Relaxed structures from a DFT study of Mg on Rh's site at the 1/2⟨110⟩ edge dislocation in Rh (Fm-3m)

They can include metastable forms and reference structures, such as a clean host or a free molecule. Learned potentials proposed many of the starting structures, and made any amorphous part.

The defect in the dipole's cell (MgRh743), relaxed in PBEsol with the first 502 atoms held:
744
Lattice="41.6992 0 0 0.0692 26.1953 2.3156 0 0 9.2623" pbc="T T T"
Rh 36.153 1.019 0.745
Rh 38.925 1.153 0.724
Rh 0.006 1.285 0.7
Rh 11.214 1.309 0.691
Rh 2.791 1.379 0.671
Rh 5.601 1.407 0.656
Rh 8.422 1.389 0.664
Rh 22.491 7.32 0.716
Rh 25.157 7.276 0.715
Rh 27.825 7.275 0.715
Rh 30.493 7.317 0.715
Rh 19.832 7.403 0.717
Rh 33.156 7.396 0.716
Rh 17.188 7.516 0.725
Rh 35.806 7.503 0.72
Rh 38.43 7.634 0.739
Rh 33.389 0.894 0.767
Rh 14.578 7.658 0.751
Rh 12.017 7.824 0.811
Rh 41.007 7.792 0.788
Rh 1.848 7.905 0.868
Rh 4.384 7.889 0.949
Rh 9.481 7.899 0.9
Rh 6.939 7.875 0.963
Rh 7.033 3.547 1.344
Rh 12.718 3.399 1.441
Rh 1.308 3.503 1.411
Rh 9.903 3.521 1.391
Rh 4.162 3.551 1.354
Rh 29.216 2.93 1.529
Rh 31.953 3.004 1.519
Rh 34.696 3.109 1.502
Rh 37.447 3.234 1.481
Rh 15.493 3.253 1.474
Rh 40.213 3.371 1.452
Rh 21.224 9.548 1.485
Rh 23.859 9.484 1.477
Rh 26.498 9.463 1.474
Rh 29.138 9.481 1.477
Rh 31.776 9.541 1.483
Rh 18.597 9.649 1.496
Rh 34.407 9.638 1.492
Rh 15.987 9.783 1.515
Rh 37.022 9.764 1.509
Rh 13.395 9.936 1.548
Rh 39.62 9.91 1.537
Rh 34.248 16.243 1.51
Rh 36.844 16.389 1.54
Rh 0.509 10.043 1.577
Rh 3.093 10.103 1.615
Rh 5.663 10.103 1.632
Rh 8.229 10.099 1.623
Rh 10.809 10.058 1.59
Rh 39.457 16.518 1.558
Rh 0.388 16.619 1.567
Rh 10.941 16.633 1.568
Rh 3.026 16.684 1.574
Rh 5.665 16.708 1.577
Rh 8.304 16.691 1.575
Rh 5.607 5.671 1.94
Rh 2.731 5.662 2.002
Rh 8.459 5.662 1.965
Rh 11.401 5.601 2.108
Rh 16.992 5.339 2.244
Rh 35.967 5.327 2.25
Rh 14.24 5.472 2.208
Rh 38.702 5.452 2.223
Rh 41.498 5.583 2.156
Rh 30.432 11.698 2.241
Rh 7.062 25.436 2.25
Rh 22.426 5.138 2.272
Rh 25.132 5.09 2.277
Rh 27.836 5.09 2.277
Rh 30.541 5.136 2.273
Rh 19.714 5.225 2.262
Rh 33.25 5.219 2.264
Rh 33.052 11.78 2.257
Rh 35.662 11.901 2.276
Rh 38.263 12.043 2.299
Rh 14.754 12.065 2.305
Rh 12.157 12.201 2.336
Rh 40.862 12.181 2.328
Rh 32.866 18.359 2.256
Rh 35.438 18.519 2.309
Rh 38.056 18.652 2.33
Rh 1.667 18.846 2.336
Rh 40.704 18.763 2.335
Rh 4.334 18.893 2.336
Rh 7.002 18.897 2.336
Rh 9.669 18.858 2.336
Rh 34.92 25 2.33
Rh 37.693 25.135 2.309
Rh 12.598 25.284 2.283
Rh 40.458 25.262 2.287
Rh 1.52 25.368 2.266
Rh 4.286 25.429 2.251
Rh 9.834 25.385 2.261
Rh 1.765 12.274 2.36
Rh 4.365 12.309 2.383
Rh 6.959 12.308 2.386
Rh 9.555 12.281 2.368
Rh 32.139 24.871 2.355
Rh 37.538 1.086 3.05
Rh 12.607 1.247 3.021
Rh 40.314 1.221 3.028
Rh 1.398 1.339 3
Rh 4.191 1.401 2.976
Rh 7.014 1.404 2.972
Rh 9.82 1.358 2.991
Rh 23.824 7.293 3.031
Rh 26.491 7.27 3.03
Rh 29.16 7.291 3.031
Rh 21.16 7.357 3.032
Rh 31.826 7.352 3.031
Rh 34.484 7.447 3.033
Rh 18.507 7.456 3.035
Rh 15.878 7.583 3.05
Rh 37.122 7.566 3.042
Rh 31.704 13.924 3.019
Rh 34.305 14.039 3.05
Rh 32.009 0.839 3.093
Rh 34.77 0.955 3.071
Rh 13.291 7.742 3.093
Rh 39.725 7.71 3.074
Rh 0.58 7.864 3.14
Rh 36.904 14.182 3.078
Rh 39.507 14.319 3.099
Rh 0.423 14.427 3.116
Rh 10.9 14.44 3.12
Rh 3.044 14.491 3.131
Rh 5.663 14.512 3.139
Rh 8.281 14.496 3.134
Rh 36.52 20.767 3.131
Rh 39.245 20.887 3.111
Rh 0.26 20.987 3.099
Rh 11.084 21.003 3.098
Rh 2.967 21.057 3.092
Rh 5.671 21.086 3.089
Rh 8.376 21.067 3.091
Rh 3.115 7.908 3.229
Rh 10.748 7.88 3.169
Rh 33.753 20.635 3.176
Rh 5.66 7.875 3.282
Rh 8.213 7.888 3.255
Rh 2.727 3.541 3.696
Rh 5.598 3.55 3.658
Rh 8.47 3.543 3.677
Rh 11.318 3.47 3.736
Rh 30.584 2.962 3.841
Rh 33.324 3.054 3.827
Rh 36.07 3.17 3.808
Rh 14.108 3.325 3.774
Rh 38.828 3.302 3.783
Rh 41.604 3.441 3.75
Rh 22.541 9.511 3.796
Rh 25.179 9.468 3.791
Rh 27.818 9.467 3.79
Rh 30.457 9.506 3.795
Rh 19.909 9.594 3.805
Rh 33.093 9.586 3.803
Rh 17.29 9.713 3.82
Rh 35.717 9.698 3.815
Rh 38.323 9.835 3.837
Rh 14.689 9.859 3.846
Rh 32.954 16.171 3.806
Rh 35.545 16.317 3.842
Rh 1.567 23.199 3.843
Rh 9.782 23.215 3.841
Rh 4.304 23.256 3.836
Rh 7.043 23.263 3.835
Rh 12.102 10.006 3.884
Rh 40.914 9.983 3.872
Rh 1.802 10.084 3.913
Rh 4.38 10.106 3.942
Rh 6.945 10.101 3.946
Rh 9.517 10.087 3.924
Rh 38.149 16.457 3.866
Rh 40.77 16.573 3.879
Rh 1.706 16.656 3.886
Rh 4.346 16.701 3.892
Rh 6.985 16.704 3.892
Rh 9.623 16.667 3.887
Rh 35.018 22.852 3.903
Rh 37.778 22.985 3.877
Rh 40.526 23.104 3.858
Rh 9.921 5.642 4.338
Rh 4.181 5.672 4.271
Rh 7.027 5.668 4.258
Rh 1.252 5.631 4.398
Rh 15.623 5.404 4.545
Rh 12.839 5.542 4.488
Rh 40.089 5.519 4.515
Rh 23.779 5.109 4.591
Rh 26.484 5.084 4.593
Rh 29.188 5.107 4.591
Rh 21.071 5.178 4.583
Rh 31.895 5.173 4.585
Rh 18.355 5.279 4.57
Rh 34.607 5.27 4.573
Rh 37.33 5.388 4.554
Rh 29.122 11.675 4.55
Rh 31.743 11.733 4.564
Rh 34.359 11.836 4.581
Rh 36.964 11.971 4.602
Rh 13.456 12.138 4.636
Rh 39.562 12.115 4.629
Rh 34.145 18.441 4.602
Rh 36.742 18.589 4.638
Rh 39.378 18.711 4.65
Rh 36.308 25.068 4.635
Rh 39.076 25.2 4.614
Rh 0.14 25.319 4.592
Rh 11.216 25.34 4.587
Rh 2.901 25.405 4.573
Rh 5.673 25.44 4.565
Rh 8.449 25.417 4.569
Rh 0.464 12.235 4.659
Rh 10.856 12.248 4.668
Rh 3.066 12.298 4.689
Rh 5.662 12.311 4.703
Rh 8.256 12.3 4.695
Rh 0.334 18.808 4.651
Rh 11.001 18.823 4.651
Rh 3 18.874 4.652
Rh 5.669 18.9 4.652
Rh 8.336 18.883 4.652
Rh 33.53 24.933 4.658
Rh 0.006 1.285 5.331
Rh 11.214 1.309 5.322
Rh 2.791 1.379 5.302
Rh 5.601 1.407 5.287
Rh 8.422 1.389 5.295
Rh 22.491 7.32 5.347
Rh 25.157 7.276 5.346
Rh 27.825 7.275 5.346
Rh 30.493 7.317 5.347
Rh 19.832 7.403 5.348
Rh 33.156 7.396 5.347
Rh 33.389 0.894 5.398
Rh 36.153 1.019 5.376
Rh 38.925 1.153 5.355
Rh 17.188 7.516 5.356
Rh 35.806 7.503 5.351
Rh 38.43 7.634 5.37
Rh 14.578 7.658 5.382
Rh 12.017 7.824 5.443
Rh 41.007 7.792 5.419
Rh 33.005 13.975 5.351
Rh 35.604 14.11 5.38
Rh 38.204 14.253 5.405
Rh 12.208 14.394 5.427
Rh 40.813 14.378 5.423
Rh 1.733 14.465 5.44
Rh 9.59 14.474 5.443
Rh 37.885 20.829 5.435
Rh 40.603 20.94 5.42
Rh 1.614 21.026 5.41
Rh 9.729 21.04 5.409
Rh 4.32 21.077 5.406
Rh 7.023 21.083 5.405
Rh 1.848 7.905 5.5
Rh 9.481 7.899 5.531
Rh 4.354 14.506 5.452
Rh 6.972 14.509 5.454
Rh 35.145 20.702 5.464
Rh 4.384 7.889 5.58
Rh 6.939 7.875 5.594
Rh 1.308 3.503 6.042
Rh 7.033 3.547 5.975
Rh 9.903 3.521 6.022
Rh 4.162 3.551 5.985
Rh 34.696 3.109 6.133
Rh 37.447 3.234 6.112
Rh 15.493 3.252 6.105
Rh 12.718 3.399 6.072
Rh 40.213 3.371 6.083
Rh 21.224 9.548 6.116
Rh 23.859 9.484 6.108
Rh 26.498 9.463 6.105
Rh 29.138 9.481 6.108
Rh 31.776 9.541 6.114
Rh 18.597 9.649 6.127
Rh 34.407 9.638 6.123
Rh 15.987 9.783 6.147
Rh 37.022 9.764 6.14
Rh 34.248 16.243 6.141
Rh 5.673 23.266 6.15
Rh 29.216 2.93 6.161
Rh 31.953 3.004 6.15
Rh 13.395 9.936 6.179
Rh 39.62 9.91 6.169
Rh 0.509 10.043 6.208
Rh 3.093 10.103 6.246
Rh 10.809 10.058 6.221
Rh 36.844 16.389 6.171
Rh 39.457 16.518 6.189
Rh 0.388 16.619 6.198
Rh 10.941 16.633 6.199
Rh 3.026 16.684 6.205
Rh 5.665 16.708 6.208
Rh 8.304 16.691 6.206
Rh 33.633 22.782 6.235
Rh 36.4 22.92 6.205
Rh 39.153 23.047 6.183
Rh 0.198 23.155 6.166
Rh 2.935 23.233 6.154
Rh 8.413 23.245 6.153
Rh 11.152 23.174 6.163
Rh 5.663 10.103 6.263
Rh 8.229 10.099 6.254
Rh 2.731 5.662 6.633
Rh 5.607 5.671 6.571
Rh 8.459 5.662 6.597
Rh 11.401 5.601 6.739
Rh 14.24 5.472 6.839
Rh 41.498 5.583 6.787
Rh 22.426 5.138 6.903
Rh 25.132 5.09 6.908
Rh 27.836 5.09 6.908
Rh 30.541 5.136 6.904
Rh 19.714 5.225 6.893
Rh 33.25 5.219 6.895
Rh 16.992 5.339 6.875
Rh 35.967 5.327 6.881
Rh 38.702 5.452 6.854
Rh 30.432 11.698 6.872
Rh 33.052 11.78 6.888
Rh 35.662 11.901 6.907
Rh 38.263 12.043 6.93
Rh 14.754 12.065 6.936
Rh 32.866 18.359 6.887
Rh 35.438 18.519 6.94
Rh 37.693 25.135 6.94
Rh 12.598 25.284 6.914
Rh 40.458 25.262 6.919
Rh 1.52 25.368 6.897
Rh 4.286 25.429 6.883
Rh 7.062 25.436 6.881
Rh 9.834 25.385 6.892
Rh 12.157 12.201 6.967
Rh 40.862 12.181 6.959
Rh 1.765 12.274 6.991
Rh 4.365 12.309 7.014
Rh 6.959 12.308 7.017
Rh 9.555 12.281 6.999
Rh 38.056 18.652 6.961
Rh 1.667 18.846 6.967
Rh 40.704 18.763 6.967
Rh 4.334 18.893 6.967
Rh 7.002 18.897 6.967
Rh 9.669 18.858 6.967
Rh 32.139 24.871 6.986
Rh 34.92 25 6.961
Rh 1.398 1.339 7.631
Rh 4.191 1.401 7.607
Rh 7.014 1.404 7.603
Rh 9.82 1.358 7.622
Rh 31.704 13.924 7.65
Rh 32.009 0.839 7.724
Rh 34.77 0.955 7.702
Rh 37.538 1.086 7.681
Rh 12.607 1.247 7.652
Rh 40.314 1.221 7.659
Rh 23.824 7.293 7.662
Rh 26.491 7.27 7.661
Rh 29.16 7.291 7.662
Rh 21.16 7.357 7.663
Rh 31.826 7.352 7.662
Rh 34.484 7.447 7.663
Rh 18.507 7.456 7.666
Rh 15.878 7.583 7.681
Rh 37.122 7.566 7.673
Rh 13.291 7.742 7.723
Rh 39.725 7.71 7.705
Rh 34.305 14.039 7.682
Rh 36.904 14.182 7.709
Rh 39.507 14.319 7.73
Rh 0.423 14.427 7.747
Rh 39.245 20.887 7.742
Rh 0.26 20.987 7.73
Rh 11.084 21.003 7.729
Rh 2.967 21.057 7.723
Rh 5.671 21.086 7.721
Rh 8.376 21.067 7.722
Rh 0.58 7.864 7.771
Rh 10.748 7.88 7.8
Rh 10.9 14.44 7.751
Rh 3.044 14.491 7.762
Rh 5.663 14.512 7.77
Rh 8.281 14.496 7.765
Rh 33.753 20.635 7.808
Rh 36.52 20.767 7.763
Rh 3.115 7.909 7.86
Rh 5.66 7.875 7.913
Rh 8.213 7.888 7.885
Rh 2.727 3.541 8.327
Rh 5.598 3.55 8.288
Rh 8.47 3.543 8.308
Rh 36.07 3.17 8.439
Rh 14.108 3.325 8.405
Rh 38.828 3.302 8.414
Rh 41.604 3.441 8.381
Rh 11.318 3.469 8.366
Rh 22.541 9.511 8.427
Rh 25.179 9.468 8.421
Rh 27.818 9.467 8.421
Rh 30.457 9.506 8.426
Rh 19.909 9.594 8.436
Rh 33.093 9.586 8.434
Rh 35.717 9.698 8.446
Rh 32.954 16.171 8.437
Rh 30.584 2.962 8.472
Rh 33.324 3.054 8.457
Rh 17.29 9.713 8.451
Rh 38.323 9.835 8.468
Rh 14.689 9.859 8.477
Rh 12.102 10.006 8.515
Rh 40.914 9.983 8.503
Rh 1.802 10.084 8.544
Rh 35.545 16.317 8.473
Rh 38.149 16.457 8.497
Rh 40.77 16.573 8.51
Rh 1.706 16.656 8.517
Rh 4.346 16.701 8.523
Rh 6.985 16.704 8.523
Rh 9.623 16.667 8.518
Rh 35.018 22.852 8.534
Rh 37.778 22.985 8.508
Rh 40.526 23.104 8.489
Rh 1.567 23.199 8.474
Rh 9.782 23.215 8.472
Rh 4.304 23.256 8.467
Rh 7.043 23.263 8.466
Rh 4.38 10.106 8.573
Rh 6.945 10.101 8.577
Rh 9.517 10.087 8.555
Rh 4.181 5.672 8.902
Rh 7.027 5.668 8.889
Rh 1.251 5.631 9.029
Rh 9.921 5.642 8.969
Rh 12.839 5.542 9.119
Rh 40.089 5.519 9.145
Rh 23.779 5.109 9.221
Rh 26.484 5.084 9.224
Rh 29.188 5.107 9.222
Rh 21.071 5.178 9.214
Rh 31.895 5.173 9.216
Rh 18.355 5.279 9.201
Rh 34.607 5.27 9.204
Rh 15.623 5.404 9.176
Rh 37.33 5.388 9.185
Rh 29.122 11.675 9.181
Rh 31.743 11.733 9.195
Rh 34.359 11.836 9.212
Rh 36.964 11.971 9.233
Rh 34.145 18.441 9.233
Rh 39.076 25.2 9.245
Rh 0.14 25.319 9.223
Rh 11.216 25.34 9.218
Rh 2.901 25.405 9.204
Rh 5.673 25.44 9.196
Rh 8.449 25.417 9.2
Rh 13.456 12.138 9.266
Rh 39.562 12.115 9.259
Rh 0.464 12.235 9.29
Rh 10.856 12.248 9.299
Rh 3.066 12.298 9.32
Rh 5.662 12.311 9.334
Rh 8.256 12.3 9.326
Rh 36.742 18.589 9.269
Rh 39.378 18.711 9.28
Rh 0.334 18.808 9.282
Rh 11.001 18.823 9.282
Rh 3 18.874 9.282
Rh 5.669 18.9 9.283
Rh 8.336 18.883 9.282
Rh 33.53 24.933 9.288
Rh 36.308 25.068 9.266
Rh 33.005 13.975 9.982
Rh 35.604 14.11 10.011
Rh 38.204 14.253 10.035
Rh 1.614 21.026 10.041
Rh 9.729 21.04 10.04
Rh 4.32 21.078 10.036
Rh 7.023 21.083 10.036
Rh 12.208 14.394 10.057
Rh 40.813 14.378 10.054
Rh 1.733 14.465 10.071
Rh 4.354 14.506 10.083
Rh 6.972 14.509 10.085
Rh 9.59 14.474 10.074
Rh 35.145 20.702 10.095
Rh 37.885 20.829 10.066
Rh 40.603 20.94 10.051
Rh 36.4 22.92 10.836
Rh 39.153 23.047 10.813
Rh 0.198 23.155 10.796
Rh 2.935 23.233 10.785
Rh 8.413 23.245 10.784
Rh 11.152 23.174 10.794
Rh 5.673 23.266 10.781
Rh 33.633 22.782 10.866
Rh 16.78 1.035 0.74
Rh 13.999 1.177 0.718
Rh 25.085 0.74 0.798
Rh 27.864 0.74 0.8
Rh 22.315 0.79 0.785
Rh 30.631 0.794 0.788
Rh 19.551 0.902 0.761
Rh 23.946 16.055 1.431
Rh 26.511 16.072 1.42
Rh 29.078 16.065 1.434
Rh 23.739 2.931 1.529
Rh 26.479 2.905 1.532
Rh 21 3.007 1.517
Rh 18.253 3.119 1.498
Rh 21.357 16.114 1.469
Rh 31.661 16.115 1.469
Rh 18.773 16.253 1.51
Rh 16.18 16.406 1.54
Rh 13.568 16.535 1.558
Rh 22.699 18.251 2.146
Rh 25.233 18.301 2.089
Rh 27.793 18.285 2.099
Rh 22.576 11.702 2.242
Rh 25.195 11.663 2.229
Rh 27.812 11.662 2.23
Rh 30.33 18.26 2.174
Rh 19.958 11.789 2.259
Rh 17.35 11.914 2.278
Rh 20.169 18.376 2.262
Rh 17.592 18.535 2.309
Rh 14.974 18.669 2.329
Rh 12.33 18.78 2.334
Rh 18.146 25.012 2.326
Rh 15.366 25.155 2.305
Rh 23.721 24.781 2.384
Rh 26.547 24.766 2.394
Rh 29.359 24.789 2.385
Rh 20.936 24.871 2.352
Rh 15.39 1.107 3.046
Rh 21.312 13.932 3.019
Rh 23.912 13.871 2.992
Rh 26.507 13.86 2.98
Rh 29.102 13.869 2.991
Rh 26.472 0.729 3.116
Rh 20.936 0.842 3.09
Rh 23.696 0.758 3.109
Rh 29.25 0.762 3.112
Rh 18.17 0.962 3.065
Rh 18.711 14.047 3.051
Rh 16.116 14.2 3.08
Rh 13.514 14.338 3.101
Rh 16.502 20.785 3.129
Rh 13.796 20.906 3.109
Rh 19.242 20.64 3.165
Mg 22.202 20.525 3.335
Rh 30.871 20.532 3.305
Rh 25.166 20.505 3.423
Rh 27.984 20.501 3.418
Rh 25.223 16.074 3.737
Rh 27.791 16.065 3.738
Rh 25.108 2.91 3.847
Rh 27.846 2.91 3.846
Rh 22.369 2.962 3.84
Rh 19.627 3.059 3.824
Rh 16.876 3.182 3.802
Rh 22.653 16.098 3.762
Rh 30.368 16.079 3.765
Rh 20.065 16.17 3.804
Rh 17.479 16.332 3.842
Rh 14.877 16.474 3.866
Rh 12.256 16.588 3.879
Rh 20.806 22.725 3.939
Rh 32.241 22.714 3.937
Rh 18.033 22.865 3.899
Rh 15.27 23.007 3.875
Rh 12.522 23.124 3.855
Rh 26.556 22.627 4.023
Rh 29.417 22.632 3.997
Rh 23.715 22.651 4.009
Rh 23.959 18.305 4.428
Rh 26.514 18.295 4.399
Rh 29.062 18.263 4.447
Rh 26.503 11.658 4.543
Rh 31.596 18.294 4.533
Rh 21.266 11.739 4.565
Rh 23.886 11.678 4.55
Rh 18.652 11.846 4.584
Rh 16.051 11.988 4.606
Rh 21.414 18.263 4.551
Rh 18.884 18.455 4.599
Rh 16.287 18.605 4.637
Rh 13.654 18.728 4.648
Rh 16.75 25.087 4.632
Rh 13.98 25.224 4.609
Rh 22.327 24.811 4.68
Rh 25.156 24.786 4.715
Rh 27.962 24.773 4.709
Rh 30.752 24.823 4.687
Rh 19.527 24.951 4.658
Rh 13.999 1.177 5.35
Rh 22.613 13.893 5.317
Rh 25.21 13.863 5.298
Rh 27.803 13.86 5.298
Rh 30.403 13.889 5.319
Rh 25.085 0.738 5.431
Rh 27.865 0.741 5.432
Rh 22.316 0.787 5.42
Rh 30.631 0.794 5.42
Rh 19.552 0.899 5.395
Rh 16.78 1.034 5.372
Rh 20.01 13.978 5.351
Rh 17.414 14.125 5.381
Rh 14.816 14.272 5.407
Rh 15.15 20.848 5.435
Rh 12.437 20.958 5.418
Rh 32.341 20.574 5.539
Rh 17.895 20.718 5.463
Rh 20.706 20.566 5.572
Rh 23.72 20.504 5.749
Rh 26.545 20.498 5.749
Rh 29.413 20.505 5.694
Rh 21 3.007 6.148
Rh 18.253 3.118 6.129
Rh 21.36 16.104 6.108
Rh 23.94 16.076 6.061
Rh 26.508 16.066 6.05
Rh 29.078 16.065 6.064
Rh 31.661 16.115 6.101
Rh 18.774 16.251 6.141
Rh 23.738 2.931 6.159
Rh 26.477 2.904 6.162
Rh 16.18 16.405 6.171
Rh 13.569 16.535 6.189
Rh 19.425 22.789 6.226
Rh 16.652 22.938 6.201
Rh 13.894 23.068 6.18
Rh 22.235 22.635 6.261
Rh 25.123 22.63 6.333
Rh 27.982 22.621 6.331
Rh 30.84 22.657 6.279
Rh 25.235 18.292 6.723
Rh 27.79 18.283 6.729
Rh 22.693 18.272 6.794
Rh 30.329 18.261 6.805
Rh 22.576 11.703 6.873
Rh 25.194 11.664 6.861
Rh 27.812 11.662 6.861
Rh 19.958 11.787 6.89
Rh 17.351 11.915 6.91
Rh 20.157 18.359 6.886
Rh 17.59 18.532 6.939
Rh 15.365 25.155 6.936
Rh 14.974 18.669 6.96
Rh 12.329 18.779 6.965
Rh 23.726 24.78 7.008
Rh 26.553 24.769 7.033
Rh 29.359 24.788 7.015
Rh 20.935 24.87 6.977
Rh 18.143 25.012 6.961
Rh 21.311 13.933 7.648
Rh 23.913 13.875 7.62
Rh 26.507 13.859 7.611
Rh 29.102 13.868 7.622
Rh 26.475 0.731 7.748
Rh 20.933 0.843 7.721
Rh 23.699 0.759 7.741
Rh 29.249 0.761 7.743
Rh 18.168 0.965 7.698
Rh 15.391 1.105 7.676
Rh 18.711 14.049 7.683
Rh 16.116 14.2 7.71
Rh 13.514 14.338 7.732
Rh 13.794 20.906 7.741
Rh 19.253 20.642 7.799
Rh 16.511 20.785 7.76
Rh 30.88 20.531 7.934
Rh 22.218 20.531 7.97
Rh 27.974 20.498 8.05
Rh 25.162 20.504 8.056
Rh 16.875 3.184 8.433
Rh 22.654 16.086 8.398
Rh 25.227 16.07 8.369
Rh 27.793 16.064 8.369
Rh 30.369 16.079 8.396
Rh 20.066 16.177 8.44
Rh 25.108 2.911 8.477
Rh 27.847 2.911 8.478
Rh 22.37 2.964 8.471
Rh 19.628 3.06 8.455
Rh 17.478 16.331 8.473
Rh 14.877 16.475 8.497
Rh 12.256 16.589 8.51
Rh 18.032 22.869 8.535
Rh 15.27 23.006 8.506
Rh 12.522 23.125 8.486
Rh 23.678 22.62 8.629
Rh 29.416 22.629 8.624
Rh 20.819 22.706 8.558
Rh 32.242 22.715 8.569
Rh 26.559 22.63 8.66
Rh 26.515 18.294 9.032
Rh 23.961 18.281 9.066
Rh 29.062 18.261 9.077
Rh 21.266 11.739 9.196
Rh 23.886 11.678 9.181
Rh 26.503 11.659 9.175
Rh 18.652 11.847 9.215
Rh 16.052 11.99 9.238
Rh 21.425 18.295 9.159
Rh 31.596 18.294 9.164
Rh 18.882 18.45 9.237
Rh 13.98 25.223 9.24
Rh 16.288 18.605 9.269
Rh 13.654 18.728 9.279
Rh 22.328 24.825 9.303
Rh 25.13 24.769 9.338
Rh 27.96 24.772 9.341
Rh 30.751 24.822 9.317
Rh 19.542 24.938 9.284
Rh 16.753 25.086 9.263
Rh 22.611 13.89 9.949
Rh 25.209 13.868 9.93
Rh 27.803 13.86 9.93
Rh 30.403 13.889 9.95
Rh 20.01 13.98 9.982
Rh 17.414 14.125 10.013
Rh 14.816 14.272 10.038
Rh 12.436 20.958 10.049
Rh 20.67 20.568 10.144
Rh 17.894 20.718 10.088
Rh 15.151 20.848 10.063
Rh 32.339 20.574 10.172
Rh 23.72 20.506 10.339
Rh 29.413 20.504 10.319
Rh 26.549 20.503 10.373
Rh 16.651 22.937 10.834
Rh 13.894 23.068 10.811
Rh 22.234 22.66 10.887
Rh 30.837 22.658 10.909
Rh 19.442 22.786 10.871
Rh 25.102 22.623 10.973
Rh 27.988 22.621 10.967
